Relaxed structures: Fd-3m PrMg2(111) on Pn-3m Cu2O(111)

1 cell of PrMg2(111) on 1 of Cu2O(111), with [1-10] along [10-1]; the film is strained by −2.4% and −2.4% in the plane and +1.9% along its normal. The learned potential PET-MAD placed the film on the substrate, for up to three pairs of terminations. DFT then relaxed up to 6 Å on each side of the interface, with the rest of the substrate held and the rest of the film rigid, and the same atoms of each slab alone.

The strained slab of Fd-3m PrMg2(111) alone (12 Mg and 6 Pr atoms), relaxed in r2SCAN+rVV10:
18
Lattice="5.996 0 0 -2.998 5.1927 0 0 0 26.88" pbc="T T F"
Pr 3.389 3.428 6.857
Mg 0.387 5.159 7.215
Pr 0.378 1.699 8.007
Mg -1.104 4.286 9.85
Mg 3.394 1.691 9.85
Mg 1.901 4.283 9.853
Pr 0.428 1.67 11.844
Mg 3.402 3.414 12.409
Pr 0.406 5.146 13.004
Mg 1.907 2.547 14.966
Mg -1.094 2.55 14.963
Mg -2.592 5.146 14.969
Pr 0.4 5.147 16.95
Mg 0.4 1.679 17.498
Pr 3.392 3.408 18.123
Mg 1.884 0.817 20.014
Mg 4.902 0.815 20.016
Mg 0.393 3.396 20.01
